Relaxed structures: PbBi2Te4 on ZrSe2

In the stack, the two sheets are strained by up to about 3% to share a cell.

The stack (Bi6Pb3Se8Te12Zr4), relaxed in r2SCAN+rVV10:
33
Lattice="7.6322 0 0 -3.8161 6.6097 0 0 0 31.953" pbc="T T F"
Se -0.001 2.204 7.006
Se 3.817 2.202 7.01
Se -1.906 5.508 7.009
Se 1.906 5.509 7.008
Zr -0.001 0.001 8.567
Zr -1.904 3.304 8.565
Zr 1.906 3.306 8.565
Zr -0.001 6.608 8.563
Se 1.902 1.107 10.12
Se 5.721 1.097 10.126
Se 0.001 4.407 10.134
Se 3.824 4.405 10.111
Te 2.861 0.161 13.607
Te -0.955 2.379 13.602
Te 2.84 4.58 13.614
Bi 0.309 0.172 15.298
Bi 4.128 2.372 15.297
Bi 0.309 4.576 15.299
Te 5.399 0.173 17.331
Te 1.584 2.371 17.332
Te -2.237 4.576 17.333
Pb 2.854 0.17 19.288
Pb -0.962 2.373 19.288
Pb 2.855 4.576 19.288
Te 0.31 0.17 21.243
Te 4.126 2.373 21.243
Te 0.31 4.577 21.245
Bi 5.398 0.169 23.28
Bi 1.582 2.374 23.28
Bi -2.234 4.576 23.28
Te 2.854 0.17 24.967
Te -0.962 2.373 24.967
Te 2.854 4.576 24.967
